Relaxed crystal structures

Ag3AsS4 (Pmn21), relaxed in r2SCAN+rVV10:
{"group": "Pmn2_1", "cell": {"a": 7.676, "b": 7.064, "c": 6.431}, "sites": [["Ag", "2a", 0, 0.1625, 0], ["Ag", "4b", 0.2086, 0.29, 0.4038], ["As", "2a", 0, 0.8016, 0.427], ["S", "2a", 0, 0.0763, 0.5861], ["S", "2a", 0, 0.8143, 0.0874], ["S", "4b", 0.2295, 0.6391, 0.5265]]}
